Relaxed structures: Im-3m V(110) on Fm-3m Rb2SnCl6(111)

15 cells of V(110) on 2 of Rb2SnCl6(111), with [1-12] along [10-1]; the film is strained by −2.9% and −4.8% in the plane and +5.3% along its normal. The learned potential PET-MAD placed the film on the substrate, for up to three pairs of terminations. DFT then relaxed up to 6 Å on each side of the interface, with the rest of the substrate held and the rest of the film rigid, and the same atoms of each slab alone.

The interface (Cl48Rb16Sn8V90), relaxed in r2SCAN+rVV10:
162
Lattice="7.087 0 0 0 12.2751 0 0 0 48" pbc="T T F"
Cl 1.737 1.01 6.726
Cl 5.344 1.005 6.731
Cl 3.543 4.129 6.724
Cl 1.801 7.142 6.731
Cl 5.28 7.147 6.726
Cl 7.086 10.267 6.724
Rb 0 4.092 6.893
Rb 3.543 10.229 6.893
Sn 0.002 0 8.105
Sn 3.545 6.137 8.105
Rb 3.544 2.048 9.624
Cl 7.084 1.983 9.554
Cl 1.827 5.145 9.552
Cl 5.261 5.146 9.554
Cl 3.541 8.121 9.554
Rb 0 8.186 9.624
Cl 1.717 11.283 9.554
Cl 5.37 11.283 9.552
Rb 0 0 12.497
Cl 3.543 0.051 12.533
Cl 1.816 3.043 12.533
Cl 5.271 3.043 12.533
Rb 3.543 6.138 12.497
Cl 0 6.189 12.533
Cl 1.728 9.181 12.533
Cl 5.359 9.181 12.533
Sn 3.543 2.046 13.944
Sn 0 8.183 13.944
Cl 1.816 1.048 15.354
Cl 5.271 1.048 15.354
Cl 3.543 4.041 15.354
Rb 0 4.092 15.39
Cl 1.728 7.186 15.354
Cl 5.359 7.186 15.354
Cl 0 10.178 15.354
Rb 3.543 10.229 15.39
Rb 3.543 2.046 18.284
Cl 0 2.097 18.32
Cl 1.728 5.089 18.32
Cl 5.359 5.089 18.32
Rb 0 8.183 18.284
Cl 3.543 8.234 18.32
Cl 1.816 11.227 18.32
Cl 5.271 11.227 18.32
Sn 0 4.092 19.73
Sn 3.543 10.229 19.73
Cl 1.728 3.094 21.141
Cl 5.359 3.094 21.141
Cl 0 6.086 21.141
Cl 1.816 9.232 21.141
Cl 5.271 9.232 21.141
Cl 3.543 12.224 21.141
Rb 0 0 21.177
Rb 3.543 6.138 21.177
Rb 0.03 4.155 23.817
Rb 3.581 10.132 23.801
Cl 5.241 0.857 24.144
Cl 1.718 1.107 24.105
Cl 0.154 10.23 24.42
Cl 3.722 4.074 24.502
Cl 1.863 7.077 24.459
Cl 5.374 7.197 24.669
Sn 0.009 0.127 25.644
Sn 3.58 6.071 26.011
Rb 3.507 1.73 26.788
Rb 0.227 8.32 27.075
Cl 6.324 2.172 28.433
Cl 1.88 4.123 28.401
Cl 5.622 11.005 28.414
Cl 1.847 11.487 28.38
Cl 3.702 8.454 28.513
Cl 5.926 5.503 28.582
V 0.189 3.689 30.178
V 0.195 11.002 30.227
V 2.563 0.435 30.341
V 4.904 7.012 30.306
V 4.967 9.507 30.29
V 2.562 10.178 30.306
V 0.282 1.242 30.45
V 4.897 2.094 30.36
V 2.574 2.861 30.366
V 2.498 5.384 30.394
V 0.209 6.251 30.444
V 2.526 7.72 30.433
V 4.83 4.495 30.524
V 4.811 12.028 30.46
V 0.186 8.654 30.638
V 6.1 0.459 32.528
V 1.371 2.061 32.517
V 6.099 2.899 32.527
V 1.337 4.534 32.505
V 6.088 5.334 32.523
V 3.739 8.628 32.537
V 3.712 11.078 32.524
V 1.371 11.875 32.512
V 3.725 1.269 32.579
V 3.69 3.709 32.595
V 3.745 6.183 32.566
V 1.364 6.97 32.638
V 6.062 7.819 32.572
V 1.396 9.437 32.581
V 6.079 10.306 32.553
V 0.175 1.263 34.722
V 2.541 2.88 34.723
V 0.179 3.707 34.744
V 4.911 4.51 34.741
V 2.546 10.278 34.737
V 4.915 11.894 34.729
V 2.537 0.44 34.768
V 4.909 2.075 34.776
V 2.534 5.361 34.755
V 0.173 6.146 34.768
V 4.91 7.005 34.766
V 2.556 7.794 34.78
V 0.179 8.642 34.764
V 4.91 9.442 34.764
V 0.194 11.086 34.751
V 6.088 0.438 36.981
V 3.725 1.257 36.981
V 1.363 2.075 36.981
V 6.088 2.893 36.981
V 3.725 3.712 36.981
V 1.363 4.53 36.981
V 6.088 5.348 36.981
V 3.725 6.167 36.981
V 1.363 6.985 36.981
V 6.088 7.803 36.981
V 3.725 8.622 36.981
V 1.363 9.44 36.981
V 6.088 10.258 36.981
V 3.725 11.077 36.981
V 1.363 11.895 36.981
V 2.543 0.436 39.192
V 0.181 1.254 39.192
V 4.906 2.073 39.192
V 2.543 2.891 39.192
V 0.181 3.709 39.192
V 4.906 4.528 39.192
V 2.543 5.346 39.192
V 0.181 6.164 39.192
V 4.906 6.983 39.192
V 2.543 7.801 39.192
V 0.181 8.619 39.192
V 4.906 9.438 39.192
V 2.543 10.256 39.192
V 0.181 11.074 39.192
V 4.906 11.893 39.192
V 6.088 0.43 41.281
V 3.726 1.248 41.281
V 1.363 2.067 41.281
V 6.088 2.885 41.281
V 3.726 3.703 41.281
V 1.363 4.522 41.281
V 6.088 5.34 41.281
V 3.726 6.159 41.281
V 1.363 6.977 41.281
V 6.088 7.795 41.281
V 3.726 8.614 41.281
V 1.363 9.432 41.281
V 6.088 10.25 41.281
V 3.726 11.069 41.281
V 1.363 11.887 41.281

The strained slab of Im-3m V(110) alone (V90), relaxed in r2SCAN+rVV10:
90
Lattice="7.087 0 0 0 12.2751 0 0 0 24" pbc="T T F"
V 2.545 0.439 6.561
V 0.183 1.257 6.562
V 4.908 2.075 6.562
V 2.545 2.894 6.562
V 0.183 3.711 6.561
V 4.907 4.53 6.562
V 2.545 5.349 6.562
V 0.183 6.167 6.562
V 4.907 6.986 6.562
V 2.545 7.804 6.562
V 0.183 8.622 6.561
V 4.907 9.441 6.562
V 2.544 10.26 6.561
V 0.184 11.075 6.562
V 4.907 11.896 6.562
V 6.089 0.438 8.68
V 3.726 1.257 8.681
V 1.364 2.075 8.681
V 6.089 2.893 8.681
V 3.726 3.712 8.68
V 1.364 4.53 8.681
V 6.088 5.349 8.68
V 3.726 6.167 8.68
V 1.364 6.985 8.681
V 6.088 7.804 8.681
V 3.726 8.622 8.681
V 1.364 9.44 8.681
V 6.089 10.259 8.681
V 3.726 11.077 8.681
V 1.364 11.895 8.681
V 2.545 0.439 10.872
V 0.183 1.257 10.872
V 4.907 2.075 10.872
V 2.545 2.894 10.872
V 0.183 3.712 10.872
V 4.907 4.531 10.872
V 2.545 5.349 10.872
V 0.183 6.167 10.872
V 4.907 6.985 10.872
V 2.545 7.804 10.872
V 0.182 8.622 10.872
V 4.907 9.441 10.872
V 2.545 10.259 10.872
V 0.183 11.077 10.872
V 4.908 11.896 10.872
V 6.088 0.438 13.1
V 3.726 1.257 13.1
V 1.364 2.075 13.1
V 6.088 2.893 13.1
V 3.726 3.712 13.1
V 1.364 4.53 13.1
V 6.088 5.348 13.1
V 3.726 6.167 13.1
V 1.364 6.985 13.1
V 6.088 7.803 13.1
V 3.726 8.622 13.1
V 1.364 9.44 13.1
V 6.088 10.258 13.1
V 3.726 11.077 13.1
V 1.364 11.895 13.1
V 2.544 0.436 15.31
V 0.182 1.254 15.31
V 4.907 2.073 15.31
V 2.544 2.891 15.31
V 0.182 3.709 15.31
V 4.907 4.528 15.31
V 2.544 5.346 15.31
V 0.182 6.164 15.31
V 4.907 6.983 15.31
V 2.544 7.801 15.31
V 0.182 8.619 15.31
V 4.907 9.438 15.31
V 2.544 10.256 15.31
V 0.182 11.074 15.31
V 4.907 11.893 15.31
V 6.089 0.43 17.399
V 3.727 1.248 17.399
V 1.364 2.067 17.399
V 6.089 2.885 17.399
V 3.727 3.703 17.399
V 1.364 4.522 17.399
V 6.089 5.34 17.399
V 3.727 6.159 17.399
V 1.364 6.977 17.399
V 6.089 7.795 17.399
V 3.727 8.614 17.399
V 1.364 9.432 17.399
V 6.089 10.25 17.399
V 3.727 11.068 17.399
V 1.364 11.887 17.399
